Relaxed structures: Fm-3m Na2O(110) on I41/a CaMoO4(001)

4 cells of Na2O(110) on 3 of CaMoO4(001), with [1-10] along [110]; the film is strained by +1.2% and −4.6% in the plane and +1.8% along its normal. The learned potential PET-MAD placed the film on the substrate, for up to three pairs of terminations. DFT then relaxed up to 6 Å on each side of the interface, with the rest of the substrate held and the rest of the film rigid, and the same atoms of each slab alone.

The interface (21 Ca, 21 Mo, 80 Na and 124 O atoms), relaxed in r2SCAN+rVV10:
246
Lattice="5.2092 5.2092 0 -10.4184 5.2092 0 0 0 51.84" pbc="T T F"
O -0.882 1.164 6.663
O -4.334 4.057 6.661
O 0.876 4.057 6.661
O -6.092 6.373 6.663
O -0.882 6.373 6.663
O -4.334 9.266 6.661
Mo -0.004 0.004 7.636
Mo -5.213 5.213 7.636
Mo -0.004 5.213 7.636
Ca -2.607 2.605 7.689
Ca 2.602 2.605 7.689
Ca -2.608 7.814 7.689
O -6.495 4.317 8.539
O -1.286 4.317 8.539
O 3.923 4.317 8.539
O -9.135 6.103 8.54
O -3.926 6.103 8.54
O 1.283 6.103 8.54
O -1.254 1.758 9.475
O -3.954 3.451 9.477
O 1.255 3.451 9.477
O -6.463 6.967 9.475
O -1.254 6.967 9.475
O -3.954 8.66 9.477
Mo -5.209 2.604 10.417
Mo 0 2.604 10.417
Ca -7.816 5.21 10.413
Ca -2.607 5.21 10.413
Ca 2.603 5.21 10.413
Mo -5.209 7.814 10.417
O 0.802 1.357 11.389
O -6.012 3.852 11.389
O -0.803 3.852 11.389
O -4.407 6.566 11.389
O 0.802 6.566 11.389
O -6.012 9.061 11.389
O -1.805 1.343 12.298
O -3.404 3.867 12.298
O 1.805 3.867 12.298
O -7.015 6.552 12.298
O -1.805 6.552 12.298
O -3.404 9.076 12.298
Ca 0 0 13.266
Mo -2.605 2.605 13.266
Mo 2.605 2.605 13.266
Ca -5.209 5.209 13.266
Ca 0 5.209 13.266
Mo -2.605 7.814 13.266
O 1.343 1.805 14.234
O -6.552 3.404 14.234
O -1.343 3.404 14.234
O -3.867 7.015 14.234
O 1.343 7.015 14.234
O -6.552 8.613 14.234
O -1.343 0.799 15.124
O -3.867 4.41 15.124
O 1.343 4.41 15.124
O -6.552 6.008 15.124
O -1.343 6.008 15.124
O -3.866 9.619 15.124
Ca -5.209 2.605 16.092
Ca 0 2.605 16.092
Mo -7.814 5.209 16.092
Mo -2.605 5.209 16.092
Mo 2.605 5.209 16.092
Ca -5.209 7.814 16.092
O -7.015 3.947 17.06
O -1.805 3.947 17.06
O 3.404 3.947 17.06
O -8.613 6.471 17.06
O -3.404 6.471 17.06
O 1.805 6.471 17.06
O -0.799 1.262 17.951
O -4.41 3.947 17.951
O 0.799 3.947 17.951
O -6.008 6.471 17.951
O -0.799 6.471 17.951
O -4.41 9.156 17.951
Mo 0 0 18.919
Ca -2.605 2.605 18.919
Ca 2.605 2.605 18.919
Mo -5.209 5.209 18.919
Mo 0 5.209 18.919
Ca -2.605 7.814 18.919
O -6.471 4.41 19.886
O -1.262 4.41 19.886
O 3.947 4.41 19.886
O -9.157 6.008 19.886
O -3.947 6.008 19.886
O 1.262 6.008 19.886
O -1.226 1.773 20.721
O -4.002 3.444 20.77
O 1.212 3.395 20.789
O -6.472 7.008 20.823
O -1.216 7.029 20.772
O -3.933 8.617 20.839
Ca -2.627 5.223 21.726
Ca 2.575 5.213 21.709
Mo -0.028 2.571 21.754
Mo -5.226 2.652 21.785
Ca -7.799 5.222 21.764
Mo -5.215 7.824 21.778
O 0.886 1.339 22.702
O -0.925 3.805 22.668
O -6.116 3.887 22.737
O 0.921 6.653 22.703
O -6.037 9.081 22.738
O -4.408 6.623 22.794
O -1.652 1.309 23.428
O -1.619 6.554 23.425
O 1.619 3.904 23.533
O -3.571 3.968 23.54
O -7.013 6.669 23.748
O -3.409 9.067 23.848
Mo -2.611 2.624 24.248
Ca -10.393 5.229 24.444
Mo -2.43 7.711 24.503
Mo 2.48 2.747 24.558
Ca -0.008 5.238 24.817
Ca -5.38 5.389 24.823
O -1.487 3.449 25.31
O 1.56 6.931 25.328
O 3.478 3.873 25.516
O -3.354 6.567 25.481
O -1.125 8.365 25.505
O 1.226 1.97 25.552
O -6.156 6.134 26.914
O 0.034 5.185 27.118
Na -2.261 4.68 27.22
Na 2.383 5.616 27.205
Na -0.363 2.828 27.252
Na 0.498 7.491 27.276
Na -6.899 4.045 27.446
Na -8.517 6.088 27.39
Na -6.061 8.526 27.437
Na -4.073 6.914 27.486
O -3.91 9.147 27.567
O -2.546 2.555 27.845
Na 0.99 4.242 29.191
Na -0.95 6.146 29.23
O 0.75 1.923 29.332
O 3.305 4.46 29.328
Na -5.477 5.46 29.256
O -5.857 3.22 29.366
O -3.23 5.864 29.368
Na -4.863 10.097 29.35
Na -1.566 1.565 29.478
Na -3.538 3.551 29.492
Na -2.928 8.153 29.496
Na -7.501 7.498 29.561
Na -0.257 2.915 31.315
Na -2.227 4.875 31.332
O 0.039 5.174 31.287
Na 2.301 5.47 31.321
O -6.474 6.477 31.326
Na 0.339 7.439 31.325
O -2.558 2.562 31.436
Na -6.761 4.195 31.356
Na -8.786 6.137 31.376
Na -4.194 6.766 31.351
Na -6.13 8.79 31.37
O -3.87 9.085 31.399
Na -1.598 1.603 33.324
O 0.692 1.917 33.323
O -5.819 3.219 33.323
Na -3.528 3.533 33.324
Na 1.006 4.207 33.324
O 3.297 4.521 33.323
Na -5.505 5.51 33.324
O -3.215 5.823 33.323
Na -0.923 6.137 33.324
Na -7.435 7.44 33.324
Na -2.901 8.114 33.324
Na -4.83 10.044 33.324
O -2.564 2.568 35.288
Na -0.272 2.882 35.289
Na -6.783 4.184 35.289
Na -2.249 4.858 35.289
O 0.041 5.172 35.288
Na 2.333 5.486 35.289
Na -8.761 6.161 35.289
O -6.471 6.475 35.288
Na -4.179 6.788 35.289
Na 0.355 7.463 35.289
Na -6.156 8.765 35.289
O -3.866 9.079 35.288
Na -1.598 1.603 37.254
O 0.692 1.917 37.253
O -5.819 3.219 37.253
Na -3.528 3.533 37.254
Na 1.006 4.207 37.254
O 3.297 4.521 37.253
Na -5.505 5.51 37.254
O -3.215 5.823 37.253
Na -0.923 6.137 37.254
Na -7.435 7.44 37.254
Na -2.901 8.114 37.254
Na -4.83 10.044 37.254
O -2.564 2.568 39.218
Na -0.272 2.882 39.219
Na -6.783 4.184 39.219
Na -2.249 4.858 39.219
O 0.041 5.172 39.218
Na 2.333 5.486 39.219
Na -8.761 6.161 39.219
O -6.471 6.475 39.218
Na -4.179 6.788 39.219
Na 0.355 7.463 39.219
Na -6.156 8.765 39.219
O -3.866 9.079 39.218
Na -1.594 1.6 41.173
O 0.694 1.917 41.154
O -5.817 3.219 41.154
Na -3.526 3.534 41.174
Na 1.01 4.204 41.173
O 3.299 4.521 41.154
Na -5.501 5.507 41.173
O -3.213 5.824 41.154
Na -0.922 6.139 41.174
Na -7.433 7.441 41.174
Na -2.896 8.111 41.173
Na -4.829 10.046 41.174
Na -0.271 2.883 43.118
Na -6.783 4.185 43.118
Na -2.248 4.859 43.118
Na 2.333 5.487 43.118
Na -8.759 6.161 43.118
Na -4.178 6.79 43.118
Na 0.357 7.463 43.118
Na -6.155 8.765 43.118
O -2.561 2.568 43.202
O 0.043 5.172 43.202
O -6.468 6.475 43.202
O -3.864 9.079 43.202
O 0.697 1.918 44.95
O -5.815 3.221 44.95
O 3.301 4.523 44.95
O -3.21 5.825 44.95
Na -1.514 1.522 45.129
Na -3.598 3.612 45.131
Na 1.091 4.127 45.129
Na -5.421 5.429 45.129
Na -0.993 6.217 45.131
Na -7.505 7.519 45.131
Na -2.816 8.033 45.129
Na -4.9 10.124 45.131

The strained slab of Fm-3m Na2O(110) alone (80 Na and 40 O atoms), relaxed in r2SCAN+rVV10:
120
Lattice="5.2092 5.2092 0 -10.4184 5.2092 0 0 0 32" pbc="T T F"
Na -0.377 2.987 7.141
Na -6.887 4.291 7.142
Na 2.228 5.593 7.137
Na -8.711 6.106 7.148
Na -4.285 6.893 7.137
Na -2.2 4.807 7.152
Na 0.403 7.412 7.154
Na -6.106 8.713 7.153
O -2.594 2.597 7.328
O 0.011 5.202 7.328
O -6.501 6.502 7.327
O -3.896 9.107 7.326
O 0.66 1.944 9.071
O -5.85 3.248 9.075
O 3.266 4.548 9.073
O -3.246 5.851 9.073
Na -1.628 1.627 9.159
Na -3.562 3.565 9.16
Na 0.978 4.233 9.158
Na -5.534 5.539 9.159
Na -0.958 6.17 9.16
Na -7.471 7.471 9.16
Na -2.93 8.14 9.159
Na -4.864 10.077 9.158
O -2.598 2.597 11.123
Na -0.305 2.913 11.1
Na -6.818 4.213 11.1
Na -2.284 4.884 11.102
O 0.007 5.201 11.121
Na 2.295 5.518 11.102
Na -8.796 6.183 11.103
O -6.504 6.503 11.121
Na -4.212 6.819 11.102
Na 0.321 7.49 11.104
Na -6.189 8.791 11.103
O -3.899 9.11 11.12
Na -1.635 1.631 13.056
O 0.655 1.945 13.055
O -5.856 3.248 13.055
Na -3.564 3.561 13.057
Na 0.97 4.236 13.056
O 3.26 4.55 13.055
Na -5.542 5.538 13.056
O -3.252 5.852 13.055
Na -0.96 6.166 13.057
Na -7.471 7.468 13.057
Na -2.937 8.143 13.056
Na -4.867 10.073 13.057
O -2.6 2.596 15.02
Na -0.308 2.91 15.022
Na -6.82 4.213 15.022
Na -2.286 4.887 15.021
O 0.004 5.201 15.02
Na 2.296 5.515 15.022
Na -8.797 6.189 15.021
O -6.507 6.503 15.02
Na -4.215 6.817 15.022
Na 0.319 7.492 15.021
Na -6.193 8.794 15.021
O -3.903 9.108 15.02
Na -1.635 1.631 16.986
O 0.655 1.945 16.985
O -5.856 3.248 16.985
Na -3.564 3.561 16.987
Na 0.97 4.236 16.986
O 3.26 4.55 16.985
Na -5.542 5.538 16.986
O -3.252 5.852 16.985
Na -0.96 6.166 16.987
Na -7.471 7.468 16.987
Na -2.937 8.143 16.986
Na -4.867 10.073 16.987
O -2.6 2.596 18.95
Na -0.308 2.91 18.952
Na -6.82 4.213 18.952
Na -2.286 4.887 18.951
O 0.004 5.201 18.95
Na 2.296 5.515 18.952
Na -8.797 6.189 18.951
O -6.507 6.503 18.95
Na -4.215 6.817 18.952
Na 0.319 7.492 18.951
Na -6.193 8.794 18.951
O -3.903 9.108 18.95
Na -1.631 1.628 20.905
O 0.658 1.945 20.887
O -5.854 3.248 20.887
Na -3.563 3.563 20.906
Na 0.974 4.233 20.905
O 3.262 4.55 20.887
Na -5.538 5.535 20.905
O -3.249 5.852 20.887
Na -0.958 6.167 20.906
Na -7.47 7.47 20.906
Na -2.933 8.14 20.905
Na -4.865 10.074 20.906
Na -2.285 4.887 22.85
Na -8.796 6.19 22.85
Na 0.32 7.492 22.85
Na -6.191 8.794 22.85
O -2.598 2.596 22.934
Na -0.308 2.912 22.851
Na -6.82 4.214 22.851
O 0.006 5.201 22.934
Na 2.297 5.516 22.851
O -6.505 6.503 22.934
Na -4.215 6.818 22.851
O -3.9 9.108 22.934
O 0.66 1.947 24.682
O -5.851 3.249 24.682
O 3.265 4.552 24.682
O -3.247 5.854 24.682
Na -1.551 1.551 24.862
Na -3.634 3.641 24.863
Na 1.054 4.155 24.862
Na -5.458 5.458 24.862
Na -1.03 6.246 24.863
Na -7.541 7.548 24.863
Na -2.853 8.062 24.862
Na -4.937 10.153 24.863
